Relaxed surfaces of ON2Sc3 (Immm)

Miller indices refer to the conventional cell with roughly a = 3.2 Å, b = 9.5 Å, c = 4.5 Å. A slab's termination, or an adsorbate's site, needn't be the most stable one. Unless it was free, the lattice is the bulk crystal's, which may come from another functional.

A (001) slab (8 N, 4 O and 12 Sc atoms), relaxed in r2SCAN:
24
Lattice="3.1641 0 0 0 9.5042 0 0 0 21.6089" pbc="T T F"
O 0 0 7.45
Sc 1.582 1.654 7.54
N 0 3.156 7.46
Sc 1.582 4.752 7.506
N 0 6.348 7.46
Sc 1.582 7.85 7.54
Sc 0 0 9.692
N 1.582 1.586 9.661
Sc 0 3.124 9.709
O 1.582 4.752 9.658
Sc 0 6.38 9.709
N 1.582 7.918 9.661
Sc 1.582 1.628 11.9
N 0 3.166 11.948
Sc 1.582 4.752 11.917
N 0 6.338 11.948
Sc 1.582 7.876 11.9
O 0 0 11.951
Sc 0 0 14.103
N 1.582 1.596 14.149
Sc 0 3.098 14.069
Sc 0 6.406 14.069
N 1.582 7.908 14.149
O 1.582 4.752 14.159

A (001) slab with O added as an adsorbate (16 N, 9 O and 24 Sc atoms), relaxed in r2SCAN with the first 24 atoms held:
49
Lattice="6.3282 0 0 0 9.5042 0 0 0 21.6089" pbc="T T F"
O 0 0 6.2
O 3.164 0 6.2
N 0 3.156 6.21
N 3.164 3.156 6.21
N 0 6.348 6.21
N 3.164 6.348 6.21
Sc 1.582 1.654 6.29
Sc 4.746 1.654 6.29
Sc 1.582 4.752 6.256
Sc 4.746 4.752 6.256
Sc 1.582 7.85 6.29
Sc 4.746 7.85 6.29
Sc 0 0 8.442
Sc 3.164 0 8.442
N 1.582 1.586 8.411
N 4.746 1.586 8.411
O 1.582 4.752 8.408
O 4.746 4.752 8.408
N 1.582 7.918 8.411
N 4.746 7.918 8.411
Sc 0 3.124 8.459
Sc 3.164 3.124 8.459
Sc 0 6.38 8.459
Sc 3.164 6.38 8.459
O 0 0 10.735
O 3.164 0 10.717
Sc 1.554 1.647 10.692
Sc 4.773 1.648 10.693
N 3.164 3.142 10.668
N 0 3.183 10.686
Sc 1.566 4.752 10.664
Sc 4.762 4.752 10.663
N 0 6.321 10.686
N 3.164 6.363 10.667
Sc 1.555 7.857 10.693
Sc 4.774 7.856 10.693
O 1.765 4.753 12.688
O 4.562 4.752 12.687
Sc 3.163 3.111 12.814
Sc 3.164 6.394 12.814
Sc 0 0 12.91
Sc 3.164 0.001 12.89
N 1.587 1.596 12.909
N 4.74 1.596 12.909
N 1.588 7.908 12.909
N 4.74 7.908 12.909
Sc 6.327 3.265 13.147
Sc 0.001 6.236 13.147
O 0 4.749 14.435

A (001) slab (16 N, 8 O and 24 Sc atoms), relaxed in r2SCAN with the first 24 atoms held:
48
Lattice="6.3282 0 0 0 9.5042 0 0 0 21.6089" pbc="T T F"
O 0 0 6.2
O 3.164 0 6.2
N 0 3.156 6.21
N 3.164 3.156 6.21
N 0 6.348 6.21
N 3.164 6.348 6.21
Sc 1.582 1.654 6.29
Sc 4.746 1.654 6.29
Sc 1.582 4.752 6.256
Sc 4.746 4.752 6.256
Sc 1.582 7.85 6.29
Sc 4.746 7.85 6.29
Sc 0 0 8.442
Sc 3.164 0 8.442
N 1.582 1.586 8.411
N 4.746 1.586 8.411
O 1.582 4.752 8.408
O 4.746 4.752 8.408
N 1.582 7.918 8.411
N 4.746 7.918 8.411
Sc 0 3.124 8.459
Sc 3.164 3.124 8.459
Sc 0 6.38 8.459
Sc 3.164 6.38 8.459
Sc 1.582 1.628 10.65
Sc 4.746 1.629 10.65
Sc 1.582 7.876 10.65
Sc 4.746 7.876 10.65
O 0 0 10.7
O 3.164 0 10.7
N 0 3.166 10.698
N 3.164 3.167 10.698
Sc 1.582 4.752 10.666
Sc 4.746 4.752 10.666
N 0 6.338 10.698
N 3.164 6.338 10.698
Sc 3.163 3.099 12.817
Sc 6.327 3.099 12.816
Sc 0.001 6.405 12.817
Sc 3.164 6.405 12.817
Sc 0 0 12.851
Sc 3.164 0 12.851
N 1.582 1.596 12.899
N 4.746 1.596 12.899
O 1.582 4.753 12.91
O 4.745 4.752 12.91
N 1.582 7.908 12.899
N 4.746 7.908 12.899
